Relaxed structures: F-43m SiGe(110) on Pnma GeSe(001)

2 cells of SiGe(110) on 1 of GeSe(001), with [1-10] along [010]; the film is strained by −1.4% and −3.2% in the plane and +1.4% along its normal. The learned potential PET-MAD placed the film on the substrate, for up to three pairs of terminations. DFT then relaxed up to 6 Å on each side of the interface, with the rest of the substrate held and the rest of the film rigid, and the same atoms of each slab alone.

The strained slab of F-43m SiGe(110) alone (Ge24H4Si24), relaxed in r2SCAN+rVV10:
52
Lattice="3.7854 0 0 0 10.9043 0 0 0 38.4" pbc="T T F"
Ge 0.902 4.364 7.53
Ge 0.902 9.816 7.53
Si 2.795 3.157 8.33
Si 2.794 8.609 8.33
Si 0.905 5.384 9.779
Si 0.905 10.836 9.779
Ge 2.797 1.359 9.864
Ge 2.797 6.811 9.864
Ge 0.905 4.105 11.817
Ge 0.905 9.557 11.817
Si 2.798 2.695 11.862
Si 2.798 8.147 11.862
Ge 2.797 1.357 13.829
Si 0.905 5.409 13.829
Ge 2.797 6.809 13.829
Si 0.905 10.861 13.829
Si 2.798 2.683 15.812
Ge 0.904 4.083 15.811
Si 2.798 8.135 15.812
Ge 0.904 9.535 15.811
Ge 2.797 1.357 17.794
Si 0.905 5.409 17.794
Ge 2.797 6.809 17.794
Si 0.905 10.861 17.794
Si 2.798 2.683 19.776
Ge 0.904 4.083 19.776
Si 2.798 8.135 19.776
Ge 0.904 9.535 19.776
Ge 2.797 1.357 21.759
Si 0.905 5.409 21.759
Ge 2.797 6.809 21.759
Si 0.905 10.861 21.759
Si 2.798 2.683 23.741
Ge 0.904 4.083 23.741
Si 2.798 8.135 23.741
Ge 0.904 9.535 23.741
Ge 2.799 1.356 25.719
Si 0.906 5.408 25.72
Ge 2.799 6.808 25.719
Si 0.906 10.86 25.72
Si 2.801 2.679 27.701
Ge 0.908 4.084 27.699
Si 2.801 8.131 27.701
Ge 0.908 9.536 27.699
Ge 2.801 1.336 29.658
Si 0.909 5.407 29.673
Ge 2.801 6.788 29.658
Si 0.909 10.859 29.673
H 2.804 2.263 30.883
H 0.908 4.499 30.857
H 2.804 7.715 30.883
H 0.908 9.951 30.857
